Relaxed structures: I4/mmm Y2BiO2(001) on P63/mmc Nb2AlC(0001)

5 cells of Y2BiO2(001) on 9 of Nb2AlC(0001), with [1-10] along [1-100]; the film is strained by +2.2% and −1.6% in the plane and +0.0% along its normal. The learned potential PET-MAD placed the film on the substrate, for up to three pairs of terminations. DFT then relaxed up to 6 Å on each side of the interface, with the rest of the substrate held and the rest of the film rigid, and the same atoms of each slab alone.

The interface (18 Al, 10 Bi, 18 C, 36 Nb, 20 O and 20 Y atoms), relaxed in r2SCAN+rVV10:
122
Lattice="0 5.3635 0 -13.9347 -2.6817 0 0 0 38.4" pbc="T T F"
Al -13.93 -0.896 6.912
Al -10.834 -0.896 6.912
Al -7.737 -0.896 6.912
Al -12.382 1.786 6.912
Al -9.285 1.786 6.912
Al -6.189 1.786 6.912
Al -3.092 1.786 6.912
Al -4.64 4.467 6.912
Al -1.544 4.467 6.912
Nb -12.388 -1.79 9.128
Nb -10.839 0.892 9.128
Nb -7.743 0.892 9.128
Nb -4.646 0.892 9.128
Nb -1.55 0.892 9.128
Nb -9.291 3.573 9.128
Nb -6.194 3.574 9.128
Nb -3.098 3.574 9.128
Nb -0.001 3.574 9.128
C -12.387 0 10.364
C -9.291 0 10.364
C -6.194 0 10.364
C -3.098 0 10.364
C -0.001 0 10.364
C -10.839 2.682 10.364
C -7.742 2.682 10.364
C -4.646 2.682 10.364
C -1.549 2.682 10.364
Nb -10.838 -0.894 11.617
Nb -7.742 -0.894 11.617
Nb -4.645 -0.894 11.617
Nb -12.386 1.788 11.617
Nb -9.29 1.788 11.617
Nb -6.193 1.788 11.617
Nb -3.097 1.788 11.617
Nb 0 1.788 11.617
Nb -1.548 4.47 11.617
Al -12.386 -1.788 13.847
Al -9.29 -1.788 13.847
Al -10.838 0.894 13.847
Al -7.742 0.894 13.847
Al -4.645 0.894 13.847
Al -1.548 0.894 13.847
Al -6.193 3.576 13.847
Al -3.097 3.576 13.847
Al 0 3.576 13.847
Nb -10.84 -0.886 16.082
Nb -7.748 -0.9 16.09
Nb -12.381 1.782 16.091
Nb -9.289 1.796 16.082
Nb -6.183 1.772 16.094
Nb -3.096 1.79 16.09
Nb -0.011 1.774 16.092
Nb -4.638 4.469 16.084
Nb -1.556 4.471 16.081
C -12.376 0 17.338
C -9.292 0.021 17.346
C -6.181 -0.03 17.334
C -10.837 2.701 17.347
C -7.754 2.681 17.338
C -0.015 5.334 17.333
C -3.097 0.015 17.351
C -4.635 2.691 17.356
C -1.558 2.692 17.353
Nb -13.922 0.885 18.543
Nb -6.21 3.567 18.543
Nb -3.095 3.583 18.547
Nb -12.425 -1.79 18.556
Nb -9.319 -1.777 18.561
Nb -10.812 0.905 18.56
Nb -7.706 0.89 18.557
Nb -4.644 0.899 18.589
Nb -1.554 0.9 18.592
Bi -11.254 -0.648 20.921
Bi -6.029 -0.323 20.928
Bi -8.883 2.034 20.92
Bi -3.103 2.085 20.916
Bi -0.178 5.037 20.929
Y -3.101 -0.463 22.986
Y -5.895 2.181 23.014
Y -0.305 2.18 23.013
Y -8.688 -0.497 23.09
Y -11.449 2.184 23.09
O -12.856 -1.831 24.137
O -12.858 0.839 24.113
O -7.28 0.852 24.139
O -4.494 0.858 24.107
O -1.707 0.858 24.109
O -7.278 3.521 24.111
O -4.492 3.543 24.06
O -1.709 3.542 24.058
O -10.066 -1.844 24.176
O -10.07 0.838 24.174
Y -5.873 -0.495 25.217
Y -3.1 2.208 25.197
Y -0.329 4.868 25.217
Y -11.476 -0.498 25.268
Y -8.659 2.185 25.267
Bi -8.674 -0.492 27.395
Bi -3.1 -0.492 27.395
Bi -11.461 2.189 27.395
Bi -5.887 2.19 27.395
Bi -0.314 2.189 27.395
Y -11.459 -0.492 29.454
Y -5.885 -0.492 29.454
Y -8.672 2.19 29.454
Y -3.098 2.19 29.454
Y -0.311 4.871 29.454
O -12.85 -1.83 30.678
O -10.064 -1.833 30.679
O -12.851 0.849 30.679
O -7.277 0.849 30.679
O -1.703 0.849 30.679
O -10.063 0.852 30.678
O -4.489 0.852 30.678
O -7.276 3.534 30.678
O -4.49 3.531 30.679
O -1.702 3.534 30.678
Y -8.67 -0.49 31.641
Y -3.096 -0.49 31.641
Y -11.457 2.192 31.641
Y -5.883 2.192 31.641
Y -0.309 2.192 31.641

The strained slab of I4/mmm Y2BiO2(001) alone (10 Bi, 20 O and 20 Y atoms), relaxed in r2SCAN+rVV10:
50
Lattice="0 5.3635 0 -13.9347 -2.6817 0 0 0 25.6" pbc="T T F"
Bi -8.389 2.656 7.176
Bi -3.385 2.672 7.164
Bi -10.778 -0.815 7.288
Bi -5.887 -0.755 7.337
Bi -1.003 4.573 7.289
Y -11.401 2.187 9.657
Y -0.371 2.186 9.655
Y -8.652 -0.509 9.785
Y -3.123 -0.506 9.784
Y -5.889 2.198 9.79
O -12.852 -1.852 10.712
O -12.858 0.83 10.712
O -10.065 0.851 10.828
O -1.708 0.853 10.829
O -10.065 -1.856 10.859
O -7.277 0.852 10.869
O -4.498 0.853 10.866
O -7.276 3.521 10.904
O -4.499 3.521 10.903
O -1.709 3.508 10.854
Y -0.282 4.862 11.85
Y -11.493 -0.501 11.85
Y -5.887 -0.488 11.969
Y -8.685 2.177 11.961
Y -3.09 2.178 11.96
Bi -8.674 -0.491 14.137
Bi -3.1 -0.491 14.137
Bi -11.461 2.19 14.137
Bi -5.887 2.19 14.137
Bi -0.314 2.19 14.137
Y -11.459 -0.491 16.196
Y -5.885 -0.491 16.196
Y -8.672 2.191 16.196
Y -3.098 2.191 16.196
Y -0.311 4.872 16.196
O -12.85 -1.829 17.421
O -10.064 -1.832 17.421
O -12.851 0.85 17.421
O -7.277 0.85 17.421
O -1.703 0.85 17.421
O -10.063 0.853 17.421
O -4.489 0.853 17.421
O -7.276 3.535 17.421
O -4.49 3.532 17.421
O -1.702 3.534 17.421
Y -8.67 -0.489 18.384
Y -3.096 -0.489 18.384
Y -11.457 2.192 18.384
Y -5.883 2.193 18.384
Y -0.309 2.192 18.384

The interface (18 Al, 10 Bi, 18 C, 36 Nb, 20 O and 20 Y atoms), relaxed in r2SCAN+rVV10:
122
Lattice="0 5.3635 0 -13.9347 -2.6817 0 0 0 40.32" pbc="T T F"
Al -13.93 -0.896 7.186
Al -10.834 -0.896 7.186
Al -7.737 -0.896 7.186
Al -12.382 1.786 7.186
Al -9.285 1.786 7.186
Al -6.189 1.786 7.186
Al -3.092 1.786 7.186
Al -4.64 4.467 7.186
Al -1.544 4.467 7.186
Nb -12.388 -1.79 9.402
Nb -10.839 0.892 9.402
Nb -7.743 0.892 9.402
Nb -4.646 0.892 9.402
Nb -1.55 0.892 9.402
Nb -9.291 3.573 9.402
Nb -6.194 3.574 9.402
Nb -3.098 3.574 9.402
Nb -0.001 3.574 9.402
C -12.387 0 10.638
C -9.291 0 10.638
C -6.194 0 10.638
C -3.098 0 10.638
C -0.001 0 10.638
C -10.839 2.682 10.638
C -7.742 2.682 10.638
C -4.646 2.682 10.638
C -1.549 2.682 10.638
Nb -10.838 -0.894 11.891
Nb -7.742 -0.894 11.891
Nb -4.645 -0.894 11.891
Nb -12.386 1.788 11.891
Nb -9.29 1.788 11.891
Nb -6.193 1.788 11.891
Nb -3.097 1.788 11.891
Nb 0 1.788 11.891
Nb -1.548 4.47 11.891
Al -12.386 -1.788 14.121
Al -9.29 -1.788 14.121
Al -10.838 0.894 14.121
Al -7.742 0.894 14.121
Al -4.645 0.894 14.121
Al -1.548 0.894 14.121
Al -6.193 3.576 14.121
Al -3.097 3.576 14.121
Al 0 3.576 14.121
Nb -10.839 -0.898 16.374
Nb -7.742 -0.897 16.363
Nb -12.387 1.784 16.373
Nb -9.293 1.784 16.364
Nb -6.193 1.784 16.367
Nb -3.098 1.783 16.369
Nb 0.001 1.785 16.363
Nb -4.645 4.466 16.376
Nb -1.551 4.466 16.364
C -12.386 0.011 17.632
C -9.296 -0.006 17.626
C -6.19 0.001 17.631
C -3.1 0.002 17.633
C -13.93 2.674 17.625
C -10.839 2.693 17.633
C -7.739 2.67 17.618
C -4.646 2.697 17.631
C -1.552 2.67 17.619
Nb -12.389 -1.766 18.841
Nb -10.838 0.915 18.84
Nb -7.749 0.88 18.83
Nb -4.647 0.922 18.837
Nb -1.54 0.881 18.832
Nb -9.275 3.568 18.839
Nb -6.203 3.58 18.842
Nb -3.09 3.581 18.843
Nb -0.015 3.566 18.837
Y -10.244 -0.478 21.891
Y -4.664 -0.474 21.889
Y -13.02 2.204 21.892
Y -7.45 2.196 21.896
Y -1.879 2.197 21.896
O -8.851 3.543 22.944
O -6.06 3.543 22.942
O -3.268 3.544 22.943
O -0.478 3.543 22.945
O -11.64 -1.82 22.958
O -11.625 0.862 22.958
O -8.841 0.859 22.96
O -6.055 0.86 22.966
O -3.274 0.86 22.967
O -0.489 0.859 22.96
Y -13.027 -0.479 24.068
Y -7.453 -0.482 24.066
Y -10.237 2.203 24.067
Y -4.665 2.204 24.067
Y -1.876 4.882 24.067
Bi -10.238 -0.479 26.311
Bi -4.665 -0.479 26.311
Bi -13.025 2.202 26.311
Bi -7.451 2.202 26.311
Bi -1.878 2.202 26.311
Y -13.03 -0.479 28.517
Y -7.456 -0.479 28.517
Y -10.243 2.203 28.517
Y -4.669 2.203 28.517
Y -1.882 4.884 28.517
O -11.633 -1.82 29.601
O -11.633 0.86 29.6
O -8.846 0.861 29.601
O -6.059 0.86 29.6
O -3.272 0.861 29.601
O -0.485 0.86 29.6
O -8.846 3.542 29.6
O -6.059 3.543 29.601
O -3.272 3.542 29.6
O -0.486 3.543 29.601
Y -10.24 -0.481 30.713
Y -4.666 -0.481 30.713
Y -13.027 2.201 30.713
Y -7.453 2.201 30.713
Y -1.879 2.201 30.713
Bi -13.03 -0.473 33.18
Bi -7.457 -0.473 33.18
Bi -10.244 2.209 33.18
Bi -4.67 2.209 33.18
Bi -1.883 4.891 33.18

The strained slab of I4/mmm Y2BiO2(001) alone (10 Bi, 20 O and 20 Y atoms), relaxed in r2SCAN+rVV10:
50
Lattice="0 5.3635 0 -13.9347 -2.6817 0 0 0 25.6" pbc="T T F"
Y -10.235 -0.473 7.233
Y -4.661 -0.473 7.233
Y -13.022 2.209 7.232
Y -7.448 2.209 7.233
Y -1.874 2.209 7.233
O -11.628 -1.814 8.2
O -11.629 0.868 8.198
O -8.842 0.868 8.2
O -6.054 0.868 8.198
O -3.268 0.868 8.2
O -0.48 0.868 8.198
O -8.841 3.55 8.198
O -6.055 3.55 8.2
O -3.268 3.549 8.198
O -0.481 3.55 8.2
Y -13.022 -0.473 9.414
Y -7.448 -0.473 9.415
Y -10.235 2.209 9.414
Y -4.661 2.209 9.414
Y -1.874 4.89 9.414
Bi -10.238 -0.473 11.489
Bi -4.664 -0.473 11.489
Bi -13.025 2.208 11.489
Bi -7.451 2.208 11.489
Bi -1.877 2.208 11.489
Y -13.029 -0.473 13.695
Y -7.455 -0.473 13.695
Y -10.242 2.209 13.695
Y -4.668 2.209 13.695
Y -1.881 4.891 13.695
O -11.633 -1.814 14.779
O -11.633 0.866 14.778
O -8.846 0.867 14.779
O -6.059 0.866 14.778
O -3.272 0.868 14.779
O -0.485 0.867 14.778
O -8.846 3.548 14.778
O -6.059 3.549 14.779
O -3.272 3.548 14.778
O -0.485 3.549 14.779
Y -10.239 -0.475 15.892
Y -4.665 -0.475 15.892
Y -13.026 2.207 15.892
Y -7.452 2.207 15.892
Y -1.878 2.207 15.892
Bi -13.03 -0.467 18.358
Bi -7.456 -0.467 18.358
Bi -10.243 2.215 18.358
Bi -4.669 2.215 18.358
Bi -1.882 4.897 18.358

The interface (18 Al, 10 Bi, 18 C, 36 Nb, 20 O and 20 Y atoms), relaxed in r2SCAN+rVV10:
122
Lattice="0 5.3635 0 -13.9347 -2.6817 0 0 0 40.32" pbc="T T F"
Nb -13.932 -0.895 7.335
Nb -10.835 -0.895 7.335
Nb -7.739 -0.895 7.335
Nb -12.384 1.786 7.335
Nb -9.287 1.786 7.335
Nb -6.191 1.787 7.335
Nb -3.094 1.786 7.335
Nb -4.642 4.468 7.335
Nb -1.546 4.468 7.335
C -12.384 -0.003 8.506
C -9.287 -0.003 8.506
C -6.19 -0.003 8.506
C -3.094 -0.003 8.506
C -13.932 2.679 8.506
C -10.835 2.679 8.506
C -7.739 2.679 8.506
C -4.642 2.679 8.506
C -1.546 2.679 8.506
Nb -12.382 -1.789 9.757
Nb -13.93 0.893 9.757
Nb -10.834 0.893 9.757
Nb -7.737 0.893 9.757
Nb -4.641 0.893 9.757
Nb -1.544 0.893 9.757
Nb -9.285 3.575 9.757
Nb -6.189 3.575 9.757
Nb -3.092 3.575 9.757
Al -10.838 -0.894 11.993
Al -7.742 -0.894 11.993
Al -4.645 -0.894 11.993
Al -12.386 1.788 11.993
Al -9.29 1.788 11.993
Al -6.193 1.788 11.993
Al -3.097 1.788 11.993
Al 0 1.788 11.993
Al -1.548 4.47 11.993
Nb -12.388 -1.779 14.218
Nb -9.283 -1.779 14.228
Nb -10.833 0.903 14.216
Nb -7.74 0.911 14.235
Nb -4.647 0.903 14.216
Nb -1.544 0.907 14.227
Nb -6.197 3.585 14.228
Nb -3.092 3.584 14.218
Nb -0.002 3.589 14.227
C -12.384 0.004 15.463
C -9.283 0.016 15.48
C -6.197 0.016 15.479
C -3.096 0.005 15.464
C -0.01 0.016 15.485
C -10.836 2.68 15.468
C -7.74 2.69 15.503
C -4.644 2.68 15.467
C -1.535 2.697 15.486
Nb -13.92 -0.881 16.731
Nb -10.829 -0.893 16.68
Nb -7.74 -0.877 16.725
Nb -4.65 -0.893 16.679
Nb -12.401 1.789 16.688
Nb -9.294 1.795 16.737
Nb -6.188 1.795 16.733
Nb -3.08 1.79 16.69
Nb -1.561 4.483 16.731
Al -12.207 -1.889 18.95
Al -10.994 0.751 18.928
Al -4.493 0.755 18.926
Al -9.318 -1.688 19
Al -1.502 1.039 19.025
Al -3.267 3.482 18.951
Al -6.154 3.673 18.999
Al -0.041 3.724 19.024
Al -7.734 1.026 19.058
Y -13.319 -0.583 21.779
Y -7.734 -0.601 21.814
Y -10.504 2.13 21.795
Y -4.963 2.13 21.796
Y -2.149 4.78 21.781
O -11.919 0.772 22.831
O -3.549 0.772 22.832
O -11.909 -1.91 22.852
O -9.131 0.766 22.855
O -6.337 0.765 22.855
O -0.761 0.761 22.858
O -9.127 3.446 22.891
O -6.341 3.446 22.89
O -0.772 3.442 22.857
O -3.559 3.454 22.854
Y -10.531 -0.561 23.973
Y -4.937 -0.561 23.974
Y -13.303 2.104 23.965
Y -7.734 2.094 23.989
Y -2.164 2.104 23.966
Bi -13.308 -0.571 26.211
Bi -7.734 -0.571 26.211
Bi -10.521 2.11 26.211
Bi -4.947 2.11 26.211
Bi -2.16 4.792 26.211
Y -10.525 -0.571 28.417
Y -4.952 -0.571 28.417
Y -13.312 2.111 28.417
Y -7.739 2.111 28.417
Y -2.165 2.111 28.417
O -11.916 -1.914 29.501
O -11.916 0.769 29.501
O -9.129 0.768 29.501
O -6.342 0.769 29.501
O -3.555 0.768 29.501
O -0.768 0.769 29.501
O -0.768 3.45 29.501
O -9.129 3.451 29.501
O -6.342 3.45 29.501
O -3.555 3.451 29.501
Y -13.31 -0.573 30.614
Y -7.736 -0.573 30.614
Y -10.523 2.109 30.614
Y -4.949 2.109 30.614
Y -2.162 4.79 30.614
Bi -10.527 -0.565 33.081
Bi -4.953 -0.565 33.081
Bi -13.313 2.117 33.081
Bi -7.739 2.117 33.081
Bi -2.166 2.117 33.081
